Relaxed structures from a DFT study of Cl on S's site in free-standing monolayer SnS (puckered)

They can include metastable forms and reference structures, such as a clean host or a free molecule. Learned potentials proposed many of the starting structures, and made any amorphous part.

A slab (ClS49Sn50, charge +2, net moment 1 μB), relaxed in r2SCAN+rVV10:
100
Lattice="19.7938 0 0 0 21.7673 0 0 0 19" pbc="T T F"
Sn 3.984 4.345 7.971
Sn 15.814 4.346 7.975
Sn 0.001 4.396 7.995
Sn 7.939 4.353 7.99
Sn 11.861 4.353 7.992
Sn 0.002 8.718 8.008
Sn 3.967 8.711 8.014
Sn 7.91 8.688 8.034
Sn 11.889 8.689 8.035
Sn 15.829 8.711 8.016
Sn 0.001 13.033 8.012
Sn 3.965 13.032 8.018
Sn 7.928 13.024 8.029
Sn 11.869 13.023 8.03
Sn 15.832 13.033 8.02
Sn 0.001 17.364 8.027
Sn 3.962 17.382 8.022
Sn 7.917 17.403 8.028
Sn 11.881 17.403 8.028
Sn 15.836 17.386 8.026
Sn 0.001 21.734 7.978
Sn 7.92 21.743 8.022
Sn 11.876 21.745 8.024
Sn 3.966 0.045 8.062
Sn 15.831 0.042 8.065
S 1.992 6.981 8.439
S 17.805 6.981 8.441
S 1.96 2.629 8.451
S 5.965 2.632 8.458
S 9.899 2.614 8.463
S 13.834 2.631 8.461
S 17.837 2.631 8.453
S 5.915 6.935 8.465
S 13.882 6.936 8.468
S 9.9 6.982 8.47
S 1.981 11.302 8.468
S 5.952 11.31 8.483
S 9.898 11.27 8.482
S 13.847 11.31 8.485
S 17.816 11.301 8.469
S 1.984 15.648 8.468
S 17.813 15.65 8.469
S 5.936 15.663 8.467
S 9.899 15.688 8.475
S 13.862 15.664 8.468
S 9.899 20.014 8.476
S 1.969 20.078 8.502
S 5.914 20.053 8.493
S 13.881 20.053 8.495
S 17.828 20.077 8.503
S 3.919 4.748 10.534
S 15.88 4.747 10.538
S 7.931 4.813 10.535
S 11.87 4.81 10.537
S 0.002 4.857 10.533
S 7.938 0.427 10.559
S 11.859 0.427 10.56
Cl 0.001 0.503 10.551
S 3.982 0.551 10.592
S 15.817 0.55 10.594
S 0.003 9.122 10.553
S 3.964 9.143 10.554
S 7.899 9.102 10.579
S 11.897 9.104 10.579
S 15.834 9.141 10.557
S 0.002 13.475 10.553
S 3.964 13.473 10.558
S 7.93 13.486 10.565
S 11.868 13.486 10.565
S 15.834 13.474 10.56
S 0.003 17.819 10.566
S 3.953 17.839 10.564
S 15.846 17.842 10.568
S 7.905 17.853 10.568
S 11.892 17.853 10.568
Sn 6.021 2.194 11.003
Sn 9.898 2.165 10.999
Sn 13.777 2.194 11.007
Sn 2.208 2.477 10.986
Sn 17.594 2.474 10.987
Sn 5.969 6.524 10.993
Sn 9.901 6.539 11.01
Sn 13.832 6.522 10.997
Sn 1.972 6.589 10.976
Sn 17.824 6.589 10.978
Sn 9.898 10.833 11.02
Sn 1.984 10.871 11.008
Sn 5.936 10.868 11.023
Sn 13.861 10.867 11.025
Sn 17.814 10.87 11.009
Sn 1.982 15.196 11.004
Sn 5.943 15.205 11.001
Sn 9.899 15.219 11.008
Sn 13.854 15.205 11.002
Sn 17.816 15.197 11.006
Sn 1.991 19.528 11.026
Sn 17.811 19.53 11.029
Sn 5.941 19.579 11.024
Sn 9.898 19.571 11.019
Sn 13.854 19.58 11.025

A slab (ClS49Sn50, charge +1), relaxed in r2SCAN+rVV10:
100
Lattice="19.7938 0 0 0 21.7673 0 0 0 19" pbc="T T F"
Sn 0.002 4.405 8.01
Sn 3.989 4.35 7.983
Sn 7.94 4.36 8.003
Sn 11.862 4.359 8.006
Sn 15.81 4.354 7.99
Sn 0.003 8.717 8.002
Sn 3.966 8.71 8.007
Sn 7.912 8.687 8.027
Sn 11.887 8.689 8.027
Sn 15.831 8.709 8.01
Sn 0.001 13.039 8.02
Sn 3.964 13.037 8.022
Sn 7.925 13.029 8.032
Sn 11.869 13.027 8.033
Sn 15.832 13.037 8.025
Sn -0.001 17.364 8.043
Sn 3.96 17.387 8.037
Sn 7.917 17.404 8.039
Sn 11.877 17.402 8.04
Sn 15.833 17.389 8.04
Sn 7.921 21.745 8.018
Sn 11.872 21.746 8.02
Sn 19.79 21.74 7.985
Sn 15.824 0.048 8.068
Sn 3.969 0.05 8.062
S 1.959 2.631 8.447
S 17.838 2.634 8.45
S 1.992 6.974 8.434
S 17.808 6.974 8.435
S 5.965 2.631 8.455
S 9.9 2.614 8.458
S 13.837 2.63 8.458
S 5.915 6.93 8.454
S 13.882 6.932 8.457
S 9.9 6.974 8.459
S 1.98 11.301 8.454
S 5.948 11.306 8.465
S 9.896 11.27 8.467
S 13.848 11.305 8.467
S 17.817 11.299 8.454
S 1.982 15.648 8.472
S 17.812 15.648 8.476
S 5.931 15.664 8.47
S 9.897 15.681 8.479
S 13.864 15.663 8.471
S 5.911 20.049 8.483
S 9.897 20.008 8.465
S 13.881 20.047 8.483
S 1.964 20.083 8.493
S 17.829 20.079 8.494
S 3.919 4.746 10.54
S 15.879 4.75 10.548
S 7.931 4.809 10.543
S 11.871 4.806 10.546
S 0.004 4.856 10.543
S 0.004 9.119 10.545
S 3.962 9.14 10.544
S 15.836 9.137 10.548
S 7.935 0.424 10.553
S 11.86 0.423 10.556
S 3.98 0.55 10.591
S 15.82 0.545 10.597
Cl 19.789 0.509 10.556
S 7.898 9.102 10.569
S 11.896 9.104 10.569
S 0.001 13.469 10.56
S 3.962 13.466 10.559
S 7.925 13.477 10.566
S 11.869 13.475 10.567
S 15.834 13.465 10.562
S 0.001 17.821 10.577
S 3.947 17.845 10.573
S 15.847 17.847 10.577
S 7.902 17.853 10.574
S 11.889 17.85 10.575
Sn 6.022 2.195 10.997
Sn 9.898 2.167 10.991
Sn 13.776 2.193 11
Sn 2.21 2.48 10.978
Sn 17.592 2.473 10.981
Sn 5.972 6.533 10.98
Sn 9.903 6.543 10.999
Sn 13.831 6.531 10.985
Sn 1.975 6.596 10.969
Sn 17.825 6.596 10.97
Sn 9.897 10.837 10.999
Sn 1.984 10.873 10.988
Sn 5.935 10.872 11
Sn 13.861 10.87 11.001
Sn 17.814 10.871 10.988
Sn 1.981 15.195 11.006
Sn 5.941 15.202 11.002
Sn 9.897 15.215 11.009
Sn 13.852 15.201 11.003
Sn 17.814 15.193 11.009
Sn 1.987 19.536 11.014
Sn 17.807 19.536 11.017
Sn 5.944 19.589 11.009
Sn 9.897 19.576 11.004
Sn 13.846 19.588 11.009

A slab (ClS49Sn50, net moment 1 μB), relaxed in r2SCAN+rVV10:
100
Lattice="19.7938 0 0 0 21.7673 0 0 0 19" pbc="T T F"
Sn -0.001 21.469 7.762
Sn 0.004 4.312 8.238
Sn 3.934 4.316 8.225
Sn 7.911 4.334 8.226
Sn 11.887 4.334 8.225
Sn 15.867 4.312 8.224
Sn 0.003 8.699 8.214
Sn 3.962 8.699 8.222
Sn 7.915 8.689 8.225
Sn 11.882 8.687 8.226
Sn 15.835 8.697 8.221
Sn 0.001 13.056 8.223
Sn 3.962 13.061 8.23
Sn 7.921 13.056 8.236
Sn 11.876 13.056 8.236
Sn 15.833 13.061 8.23
Sn 0.001 17.412 8.239
Sn 3.935 17.423 8.239
Sn 7.908 17.416 8.249
Sn 15.859 17.424 8.238
Sn 7.904 21.75 8.24
Sn 11.893 21.749 8.24
Sn 11.888 17.416 8.25
Sn 3.897 21.765 8.272
Sn 15.898 21.764 8.27
S 1.958 2.582 8.697
S 5.931 2.603 8.67
S 9.899 2.605 8.662
S 13.867 2.602 8.672
S 17.846 2.578 8.695
S 13.867 6.946 8.656
S 1.985 6.968 8.653
S 5.931 6.95 8.657
S 9.899 6.955 8.653
S 17.813 6.967 8.652
S 1.982 11.32 8.653
S 5.948 11.32 8.658
S 9.899 11.311 8.655
S 13.848 11.32 8.658
S 17.813 11.32 8.65
S 1.985 15.662 8.666
S 5.927 15.686 8.68
S 9.898 15.693 8.676
S 13.869 15.687 8.681
S 17.81 15.662 8.665
S 1.941 19.99 8.697
S 5.904 20.042 8.688
S 9.898 20.025 8.678
S 13.891 20.042 8.692
S 17.852 19.989 8.693
S 0.001 9.141 10.745
S 7.923 0.43 10.77
S 11.874 0.43 10.771
S 3.944 0.463 10.803
S 15.855 0.465 10.8
S 0.003 4.813 10.767
S 3.946 4.783 10.762
S 7.918 4.787 10.755
S 11.879 4.786 10.755
S 15.854 4.781 10.76
S 3.963 9.147 10.752
S 7.917 9.128 10.755
S 11.881 9.126 10.757
S 15.834 9.146 10.75
S 0 13.487 10.756
S 3.964 13.48 10.763
S 7.923 13.495 10.767
S 11.874 13.496 10.767
S 15.831 13.48 10.763
S 0.001 17.804 10.791
S 3.937 17.853 10.786
S 7.907 17.859 10.78
S 11.888 17.858 10.782
S 15.857 17.854 10.785
Cl 0.003 0.565 11.173
Sn 5.964 2.166 11.201
Sn 9.899 2.169 11.192
Sn 13.833 2.165 11.202
Sn 2.106 2.332 11.236
Sn 17.689 2.336 11.234
Sn 5.948 6.524 11.184
Sn 9.898 6.523 11.183
Sn 13.848 6.522 11.183
Sn 1.979 6.556 11.184
Sn 17.822 6.557 11.182
Sn 1.982 10.882 11.182
Sn 5.942 10.877 11.186
Sn 9.899 10.864 11.182
Sn 13.855 10.876 11.186
Sn 17.814 10.882 11.179
Sn 1.979 15.221 11.196
Sn 5.936 15.222 11.202
Sn 9.899 15.232 11.202
Sn 13.861 15.221 11.204
Sn 17.815 15.222 11.194
Sn 1.957 19.553 11.238
Sn 5.924 19.585 11.214
Sn 9.898 19.583 11.208
Sn 13.871 19.584 11.217
Sn 17.837 19.554 11.235

A slab (ClS49Sn50, net moment 1 μB), relaxed in r2SCAN+rVV10:
100
Lattice="19.7938 0 0 0 21.7673 0 0 0 19" pbc="T T F"
Sn 3.976 8.727 7.9
Sn 7.944 8.698 7.907
Sn 15.848 8.651 7.94
Sn 19.776 8.706 7.892
Sn 7.969 13.04 7.864
Sn 11.911 13.032 7.867
Sn 15.816 13.031 7.865
Sn 19.774 13.042 7.853
Sn 3.97 13.053 7.854
Sn 3.97 17.392 7.892
Sn 7.954 17.404 7.874
Sn 11.903 17.419 7.893
Sn 15.835 17.396 7.892
Sn 19.777 17.385 7.899
Sn 11.876 0.011 7.976
Sn 15.837 0.091 8.028
Sn 3.985 4.34 7.989
Sn 11.827 4.342 8.021
Sn 15.845 4.349 8.012
Sn 11.894 8.634 7.955
Sn 3.979 21.728 8.036
Sn 7.927 21.726 7.982
Sn 0.011 21.763 7.995
Sn 0.116 4.339 8.113
Sn 7.877 4.324 8.058
S 1.976 11.319 8.29
S 5.968 11.334 8.298
S 9.942 11.287 8.313
S 13.86 11.269 8.317
S 17.8 11.305 8.308
S 17.795 15.639 8.297
S 1.97 15.656 8.294
S 5.95 15.661 8.286
S 9.948 15.662 8.287
S 13.881 15.663 8.309
S 5.958 19.949 8.346
S 9.923 19.992 8.342
S 9.887 6.937 8.408
S 13.895 6.872 8.411
S 17.833 6.921 8.391
S 1.978 7.027 8.371
S 5.953 7.004 8.388
S 1.938 20.01 8.381
S 13.892 20.087 8.392
S 17.826 20.091 8.393
S 5.891 2.599 8.535
S 9.854 2.599 8.471
S 13.833 2.635 8.453
S 17.891 2.62 8.468
S 2.097 2.606 8.638
S 3.974 9.218 10.421
S 7.936 9.188 10.43
S 19.783 9.184 10.416
S 3.967 13.49 10.381
S 7.954 13.498 10.388
S 11.9 13.487 10.391
S 15.829 13.47 10.394
S 19.789 13.484 10.382
S 3.957 17.785 10.432
S 7.952 17.777 10.402
S 11.91 17.834 10.425
S 15.844 17.829 10.427
S 19.771 17.779 10.429
S 7.906 0.306 10.515
Cl 0.003 0.41 10.547
S 11.842 0.401 10.517
S 3.949 4.989 10.498
S 11.908 9.107 10.472
S 15.843 9.146 10.453
S 4.013 0.138 10.583
S 15.825 0.534 10.565
S 15.907 4.729 10.56
S 7.875 4.824 10.574
S 11.85 4.806 10.55
S 0.064 4.871 10.612
Sn 1.977 10.942 10.828
Sn 5.961 10.948 10.838
Sn 17.803 10.914 10.848
Sn 1.981 15.222 10.825
Sn 5.963 15.229 10.817
Sn 9.924 15.245 10.823
Sn 13.864 15.21 10.842
Sn 17.812 15.209 10.831
Sn 13.836 6.512 10.942
Sn 17.869 6.586 10.934
Sn 1.99 6.721 10.924
Sn 5.97 6.664 10.934
Sn 9.934 10.888 10.851
Sn 13.871 10.883 10.856
Sn 2.025 19.514 10.905
Sn 17.818 19.511 10.903
Sn 5.951 19.556 10.888
Sn 9.873 19.556 10.876
Sn 13.853 19.558 10.901
Sn 5.8 2.118 11.049
Sn 9.806 2.076 10.984
Sn 13.764 2.17 10.979
Sn 17.652 2.415 10.983
Sn 9.859 6.545 10.953
Sn 2.593 2.411 11.147

A slab (ClS49Sn50, net moment 1 μB), relaxed in r2SCAN+rVV10:
100
Lattice="19.7938 0 0 0 21.7673 0 0 0 19" pbc="T T F"
Sn 7.935 0.012 8.044
Sn 11.861 0.012 8.044
Sn 0.002 4.391 8.033
Sn 4.001 4.373 8.017
Sn 7.939 4.385 8.048
Sn 11.858 4.384 8.046
Sn 15.796 4.374 8.014
Sn 0.001 8.717 7.989
Sn 3.984 8.721 8.015
Sn 7.935 8.712 8.044
Sn 11.86 8.712 8.043
Sn 15.811 8.72 8.013
Sn 0.001 13.051 7.992
Sn 3.993 13.055 8.012
Sn 7.943 13.066 8.039
Sn 11.852 13.066 8.038
Sn 15.802 13.055 8.009
Sn 0.002 17.382 8.022
Sn 3.988 17.403 8.024
Sn 7.931 17.437 8.049
Sn 11.864 17.437 8.047
Sn 15.808 17.404 8.021
Sn 0.002 21.739 7.986
Sn 3.98 0.062 8.074
Sn 15.816 0.059 8.07
S 1.989 6.985 8.429
S 17.807 6.984 8.428
S 1.986 11.322 8.422
S 17.81 11.322 8.42
S 1.992 15.666 8.432
S 17.805 15.666 8.428
S 1.968 2.635 8.463
S 5.958 2.629 8.475
S 9.898 2.62 8.483
S 13.839 2.629 8.473
S 17.829 2.636 8.458
S 5.917 6.938 8.469
S 13.877 6.937 8.467
S 9.897 6.95 8.476
S 5.96 11.309 8.452
S 9.897 11.266 8.462
S 13.835 11.309 8.45
S 5.948 15.663 8.455
S 9.897 15.682 8.471
S 13.848 15.664 8.452
S 9.898 20.011 8.47
S 1.975 20.072 8.457
S 5.926 20.055 8.473
S 13.87 20.054 8.471
S 17.823 20.072 8.456
S 0 9.136 10.526
S 3.951 9.155 10.546
S 15.844 9.155 10.543
S 0.001 13.486 10.525
S 3.959 13.473 10.546
S 15.836 13.474 10.542
Cl 0.001 0.44 10.551
S 7.931 0.433 10.577
S 11.867 0.433 10.577
S 3.966 0.511 10.605
S 15.831 0.51 10.6
S 0.001 4.842 10.563
S 3.903 4.757 10.57
S 7.914 4.819 10.582
S 11.883 4.818 10.58
S 15.893 4.757 10.567
S 7.897 9.114 10.579
S 11.898 9.114 10.578
S 7.925 13.492 10.569
S 11.871 13.492 10.567
S 0.002 17.822 10.553
S 3.951 17.841 10.558
S 15.846 17.841 10.554
S 7.903 17.863 10.58
S 11.895 17.863 10.578
Sn 5.982 2.192 11.011
Sn 9.899 2.171 11.009
Sn 13.817 2.192 11.008
Sn 2.193 2.49 10.992
Sn 17.603 2.489 10.987
Sn 9.899 6.543 11.014
Sn 1.954 6.634 10.963
Sn 5.941 6.556 10.993
Sn 13.856 6.556 10.992
Sn 17.842 6.634 10.962
Sn 9.898 10.845 10.992
Sn 1.97 10.917 10.954
Sn 5.921 10.89 10.984
Sn 13.874 10.889 10.982
Sn 17.824 10.918 10.952
Sn 1.977 15.232 10.962
Sn 5.927 15.221 10.986
Sn 9.898 15.226 11
Sn 13.869 15.222 10.982
Sn 17.818 15.233 10.958
Sn 1.988 19.568 10.981
Sn 5.923 19.602 10.997
Sn 9.899 19.582 11.006
Sn 13.874 19.602 10.996
Sn 17.808 19.568 10.98

A slab (ClS49Sn50, net moment 1 μB), relaxed in r2SCAN+rVV10:
100
Lattice="19.7938 0 0 0 21.7673 0 0 0 19" pbc="T T F"
Sn 7.938 -0.001 8.047
Sn 0.003 4.375 8.038
Sn 3.999 4.352 8.02
Sn 15.8 4.359 8.025
Sn -0.001 8.702 7.983
Sn 3.986 8.704 8.004
Sn 7.941 8.692 8.035
Sn 11.865 8.693 8.04
Sn 15.813 8.704 8.011
Sn -0.001 13.037 7.981
Sn 3.995 13.039 7.996
Sn 15.802 13.04 8.001
Sn 7.951 13.051 8.024
Sn 11.859 13.053 8.027
Sn 0 17.374 8.019
Sn 3.988 17.391 8.016
Sn 7.936 17.426 8.039
Sn 11.871 17.429 8.042
Sn 15.811 17.395 8.019
Sn -0.001 21.725 7.999
Sn 3.981 0.046 8.075
Sn 11.866 0.003 8.051
Sn 15.817 0.052 8.08
Sn 7.94 4.364 8.05
Sn 11.862 4.366 8.052
S 1.991 6.973 8.422
S 17.808 6.966 8.428
S 1.987 11.308 8.409
S 5.966 11.298 8.436
S 9.903 11.252 8.45
S 13.837 11.291 8.442
S 17.81 11.306 8.412
S 1.992 15.655 8.421
S 5.951 15.654 8.442
S 13.851 15.653 8.447
S 17.806 15.653 8.423
S 1.969 2.619 8.469
S 5.957 2.611 8.48
S 9.9 2.603 8.49
S 13.842 2.612 8.484
S 17.834 2.619 8.467
S 5.921 6.923 8.461
S 9.9 6.93 8.472
S 13.881 6.917 8.467
S 9.903 15.673 8.459
S 5.928 20.042 8.472
S 9.901 20.001 8.473
S 13.874 20.044 8.477
S 1.974 20.058 8.461
S 17.823 20.058 8.464
S 0.004 9.126 10.518
S 3.956 9.146 10.534
S 15.846 9.143 10.54
S 0.004 13.471 10.513
S 3.963 13.459 10.529
S 15.837 13.46 10.534
Cl 0.003 0.422 10.565
S 7.93 0.416 10.582
S 11.868 0.419 10.585
S 3.966 0.489 10.607
S 15.835 0.501 10.611
S 3.905 4.745 10.572
S 15.897 4.743 10.577
S 0.007 4.832 10.567
S 7.912 4.803 10.583
S 11.883 4.805 10.585
S 7.9 9.102 10.569
S 11.899 9.1 10.574
S 7.929 13.48 10.553
S 11.873 13.48 10.557
S 0.004 17.804 10.552
S 3.953 17.823 10.551
S 7.904 17.846 10.572
S 11.896 17.849 10.575
S 15.848 17.826 10.554
Sn 1.976 10.909 10.942
Sn 17.828 10.905 10.945
Sn 5.978 2.174 11.015
Sn 9.896 2.153 11.016
Sn 13.817 2.176 11.019
Sn 2.197 2.474 10.998
Sn 17.616 2.473 10.995
Sn 5.941 6.549 10.987
Sn 9.895 6.529 11.011
Sn 13.857 6.54 10.992
Sn 1.963 6.626 10.958
Sn 17.848 6.62 10.963
Sn 9.898 10.833 10.981
Sn 5.925 10.884 10.969
Sn 13.875 10.876 10.975
Sn 1.982 15.219 10.951
Sn 5.931 15.209 10.971
Sn 9.899 15.215 10.989
Sn 13.869 15.206 10.976
Sn 17.822 15.217 10.952
Sn 17.813 19.547 10.986
Sn 1.994 19.552 10.982
Sn 5.923 19.585 10.995
Sn 9.897 19.565 11.007
Sn 13.875 19.582 11

A slab (ClS49Sn50, charge +1), relaxed in HSE06:
100
Lattice="19.8228 0 0 0 22.1929 0 0 0 19" pbc="T T F"
Sn 4.001 4.442 8.001
Sn 7.956 4.449 8.019
Sn 11.868 4.448 8.02
Sn 15.823 4.44 8.004
Sn 0 4.491 8.028
Sn -0.001 8.88 8.025
Sn 3.973 8.874 8.028
Sn 7.917 8.858 8.045
Sn 11.908 8.857 8.046
Sn 15.85 8.874 8.03
Sn 0 13.284 8.042
Sn 3.966 13.288 8.047
Sn 15.857 13.288 8.049
Sn 7.934 22.165 8.039
Sn 11.889 22.164 8.041
Sn 19.821 22.155 8.023
Sn 3.974 0.06 8.091
Sn 15.848 0.058 8.092
Sn 7.939 13.279 8.054
Sn 11.883 13.279 8.055
Sn 0 17.705 8.071
Sn 3.964 17.715 8.059
Sn 7.923 17.744 8.064
Sn 11.9 17.743 8.065
Sn 15.858 17.715 8.06
S 1.971 2.725 8.419
S 5.98 2.718 8.421
S 9.912 2.698 8.435
S 13.843 2.716 8.424
S 17.854 2.723 8.422
S 1.994 7.135 8.405
S 5.922 7.092 8.429
S 9.912 7.149 8.427
S 13.901 7.092 8.431
S 17.828 7.134 8.406
S 1.981 11.543 8.428
S 9.911 11.512 8.441
S 17.842 11.542 8.43
S 5.955 11.558 8.438
S 13.867 11.559 8.44
S 5.939 15.991 8.448
S 13.883 15.99 8.45
S 9.911 20.421 8.438
S 1.979 15.981 8.452
S 9.911 16.026 8.455
S 17.844 15.982 8.453
S 1.972 20.505 8.487
S 5.915 20.477 8.462
S 13.908 20.476 8.465
S 17.85 20.502 8.486
Cl 0 0.533 10.585
S 7.95 0.46 10.565
S 11.873 0.459 10.566
S 3.997 0.615 10.609
S 15.829 0.612 10.61
S 3.924 4.859 10.553
S 7.944 4.943 10.551
S 11.879 4.941 10.552
S 15.899 4.857 10.557
S 0.001 4.98 10.554
S 0 9.315 10.558
S 3.967 9.344 10.556
S 7.906 9.306 10.579
S 11.916 9.307 10.58
S 15.856 9.344 10.558
S 0 13.75 10.572
S 3.964 13.752 10.576
S 7.94 13.768 10.578
S 11.881 13.767 10.579
S 15.859 13.752 10.578
S 0.001 18.198 10.599
S 3.954 18.215 10.587
S 7.91 18.233 10.59
S 11.911 18.232 10.591
S 15.868 18.214 10.589
Sn 2.224 2.542 10.944
Sn 17.604 2.536 10.947
Sn 1.981 6.715 10.931
Sn 5.977 6.654 10.946
Sn 13.847 6.651 10.948
Sn 17.843 6.714 10.932
Sn 9.912 2.202 10.958
Sn 6.046 2.254 10.957
Sn 13.779 2.252 10.959
Sn 9.912 6.686 10.959
Sn 9.911 11.038 10.964
Sn 1.982 11.074 10.953
Sn 5.942 11.079 10.964
Sn 13.881 11.079 10.966
Sn 17.841 11.074 10.955
Sn 1.981 15.481 10.977
Sn 5.949 15.491 10.971
Sn 9.911 15.512 10.976
Sn 13.873 15.49 10.972
Sn 17.842 15.481 10.978
Sn 1.993 19.91 10.999
Sn 17.831 19.909 10.999
Sn 5.947 19.967 10.979
Sn 9.911 19.96 10.969
Sn 13.876 19.964 10.982

A slab (ClS49Sn50, net moment 1 μB), relaxed in HSE06:
100
Lattice="19.8228 0 0 0 22.1929 0 0 0 19" pbc="T T F"
Sn 4.01 4.441 8.047
Sn 3.991 8.871 8.034
Sn 15.832 8.87 8.041
Sn 19.82 8.872 8.013
Sn 3.998 13.29 8.024
Sn 15.822 13.291 8.031
Sn 19.82 13.288 8.008
Sn 3.99 17.724 8.04
Sn 15.831 17.727 8.046
Sn 19.82 17.709 8.046
Sn 19.819 22.136 8.035
Sn 3.985 0.05 8.107
Sn 11.879 0 8.083
Sn 15.837 0.054 8.113
Sn 7.95 4.45 8.084
Sn 15.813 4.445 8.052
Sn 0.001 4.465 8.06
Sn 11.874 4.452 8.086
Sn 7.95 8.863 8.069
Sn 11.877 8.862 8.075
Sn 7.958 13.3 8.056
Sn 11.872 13.301 8.06
Sn 7.943 17.764 8.072
Sn 11.885 17.766 8.076
Sn 7.947 22.19 8.079
S 1.979 2.711 8.436
S 17.848 2.71 8.437
S 1.99 7.136 8.398
S 5.931 7.089 8.44
S 13.894 7.084 8.446
S 17.833 7.131 8.402
S 5.97 11.544 8.415
S 9.914 11.502 8.436
S 13.854 11.538 8.422
S 1.988 11.557 8.385
S 17.832 11.555 8.389
S 1.99 15.988 8.398
S 5.957 15.988 8.421
S 9.914 16.008 8.442
S 13.867 15.987 8.428
S 17.83 15.986 8.402
S 1.976 20.476 8.446
S 5.966 2.691 8.456
S 9.911 2.685 8.475
S 13.856 2.692 8.46
S 9.911 7.095 8.453
S 9.913 20.419 8.453
S 5.932 20.466 8.452
S 13.893 20.468 8.461
S 17.843 20.476 8.451
S 0.001 9.329 10.54
S 0.001 13.759 10.533
S 3.966 13.75 10.549
Cl 0.002 0.439 10.596
S 3.971 0.543 10.627
S 7.938 0.454 10.604
S 11.881 0.457 10.608
S 15.853 0.554 10.633
S 0.005 4.948 10.582
S 3.905 4.855 10.593
S 7.919 4.93 10.607
S 11.898 4.931 10.61
S 15.921 4.853 10.598
S 3.956 9.35 10.554
S 7.909 9.309 10.595
S 11.912 9.306 10.6
S 15.869 9.347 10.561
S 7.935 13.772 10.576
S 11.888 13.772 10.581
S 15.857 13.75 10.555
S 0.001 18.176 10.572
S 3.955 18.196 10.566
S 7.911 18.227 10.595
S 11.91 18.23 10.599
S 15.869 18.198 10.572
Sn 1.962 6.746 10.924
Sn 17.871 6.74 10.928
Sn 1.974 11.115 10.909
Sn 5.93 11.09 10.939
Sn 13.892 11.083 10.946
Sn 17.853 11.112 10.913
Sn 1.981 15.509 10.919
Sn 5.935 15.504 10.942
Sn 13.887 15.5 10.949
Sn 17.845 15.507 10.923
Sn 5.985 2.224 10.984
Sn 9.907 2.191 10.992
Sn 13.832 2.225 10.989
Sn 2.2 2.531 10.958
Sn 17.634 2.531 10.959
Sn 5.939 6.669 10.956
Sn 9.906 6.661 10.984
Sn 13.881 6.66 10.962
Sn 9.91 11.041 10.958
Sn 9.91 15.509 10.962
Sn 1.99 19.923 10.96
Sn 17.839 19.92 10.965
Sn 5.926 19.966 10.965
Sn 9.908 19.951 10.978
Sn 13.895 19.962 10.973

A slab (ClS49Sn50, net moment 1 μB), relaxed in HSE06:
100
Lattice="19.8228 0 0 0 22.1929 0 0 0 19" pbc="T T F"
Sn 3.976 8.898 7.925
Sn 7.951 8.87 7.929
Sn 19.796 8.872 7.923
Sn 3.966 13.301 7.878
Sn 7.967 13.289 7.881
Sn 11.918 13.278 7.879
Sn 15.838 13.274 7.881
Sn 19.801 13.286 7.878
Sn 3.964 17.732 7.912
Sn 7.952 17.743 7.889
Sn 11.916 17.74 7.895
Sn 15.855 17.706 7.891
Sn 19.803 17.711 7.917
Sn 15.851 0.083 8.039
Sn 3.992 4.43 8.02
Sn 11.831 4.422 8.038
Sn 15.86 4.433 8.032
Sn 11.904 8.796 7.974
Sn 15.86 8.809 7.961
Sn 7.94 22.133 7.992
Sn 11.887 22.189 7.981
Sn 19.813 22.166 8.018
Sn 0.114 4.43 8.141
Sn 7.885 4.401 8.082
Sn 3.977 22.147 8.063
S 9.949 15.996 8.248
S 1.973 7.19 8.345
S 9.941 11.539 8.283
S 13.873 11.521 8.285
S 17.824 11.547 8.281
S 1.974 11.561 8.269
S 5.965 11.577 8.27
S 1.967 15.985 8.268
S 5.945 16 8.257
S 13.895 15.976 8.266
S 17.824 15.962 8.266
S 5.955 20.365 8.309
S 9.941 20.394 8.293
S 9.86 2.671 8.445
S 13.844 2.713 8.411
S 17.906 2.707 8.432
S 13.902 7.034 8.385
S 9.899 7.103 8.379
S 17.847 7.082 8.369
S 5.96 7.174 8.359
S 1.93 20.428 8.363
S 13.909 20.501 8.351
S 17.833 20.496 8.365
S 5.896 2.676 8.51
S 2.104 2.698 8.626
S 3.972 9.418 10.439
S 7.944 9.396 10.444
S 19.805 9.385 10.438
S 3.968 13.779 10.396
S 7.952 13.792 10.394
S 11.906 13.777 10.395
S 15.848 13.754 10.401
S 19.814 13.767 10.398
S 19.791 18.145 10.441
S 3.951 18.168 10.444
S 7.959 18.157 10.408
S 11.926 18.195 10.417
S 15.856 18.181 10.417
S 7.93 0.302 10.514
S 11.858 0.424 10.514
S 3.954 5.117 10.518
S 11.914 9.321 10.48
S 15.855 9.352 10.463
S 4.024 0.161 10.602
Cl 19.772 0.419 10.566
S 15.832 0.578 10.566
S 15.915 4.84 10.573
S 11.862 4.923 10.559
S 0.049 5 10.627
S 7.887 4.953 10.584
Sn 1.971 11.142 10.799
Sn 9.942 11.102 10.814
Sn 13.881 11.092 10.817
Sn 17.82 11.118 10.812
Sn 5.964 11.153 10.802
Sn 1.976 15.509 10.79
Sn 5.962 15.525 10.778
Sn 9.931 15.54 10.775
Sn 13.877 15.501 10.793
Sn 17.829 15.494 10.793
Sn 5.958 19.94 10.843
Sn 9.889 19.936 10.821
Sn 13.868 19.919 10.849
Sn 9.812 2.083 10.945
Sn 13.769 2.214 10.928
Sn 17.673 2.438 10.938
Sn 13.853 6.621 10.908
Sn 9.873 6.671 10.916
Sn 17.873 6.698 10.906
Sn 1.987 6.845 10.889
Sn 5.977 6.791 10.897
Sn 2.01 19.884 10.877
Sn 17.828 19.865 10.866
Sn 5.802 2.146 11.013
Sn 2.624 2.444 11.123
